Relaxed crystal structures

NbS2BrCl (P-1), relaxed in r2SCAN+rVV10:
{"group": "P-1", "cell": {"a": 6.403, "b": 6.444, "c": 7.22, "alpha": 64.83, "beta": 87.6, "gamma": 61.17}, "sites": [["Nb", "2i", 0.2454, 0.1228, -0.0007], ["S", "2i", 0.4245, 0.1594, 0.6818], ["S", "2i", 0.4685, 0.7967, 0.8636], ["Br", "2i", 0.0337, 0.663, 0.7564], ["Cl", "2i", 0.1413, 0.7639, 0.2222]]}

Nb3SBr4Cl3 (P3m1), relaxed in r2SCAN+rVV10:
{"group": "P3m1", "cell": {"a": 7.018, "c": 6.182}, "sites": [["Nb", "3d", 0.1347, 0.8653, 0], ["S", "1a", 0, 0, 0.2815], ["Br", "1b", "1/3", "2/3", 0.7659], ["Br", "3d", 0.5024, 0.4976, 0.2346], ["Cl", "3d", 0.8346, 0.1654, 0.7484]]}

Nb3SBr6Cl (P3m1), relaxed in r2SCAN+rVV10:
{"group": "P3m1", "cell": {"a": 7.053, "c": 6.333}, "sites": [["Nb", "3d", 0.1361, 0.8639, 0], ["S", "1a", 0, 0, 0.2709], ["Br", "3d", 0.5021, 0.4979, 0.231], ["Br", "3d", 0.83, 0.17, 0.7319], ["Cl", "1b", "1/3", "2/3", 0.8035]]}

Nb3SBr6Cl (Cm), relaxed in r2SCAN+rVV10:
{"group": "Cm", "cell": {"a": 12.28, "b": 7.072, "c": 6.286, "beta": 89.74}, "sites": [["Nb", "2a", 0.1355, 0, 0], ["Nb", "4b", 0.9327, 0.2013, -0.001], ["S", "2a", -0.0002, 0, 0.2746], ["Cl", "2a", 0.8365, 0, 0.7518], ["Br", "4b", 0.086, 0.2548, 0.7306], ["Br", "2a", 0.5016, 0, 0.2274], ["Br", "4b", 0.7493, 0.2466, 0.2303], ["Br", "2a", 0.3337, 0, 0.7733]]}
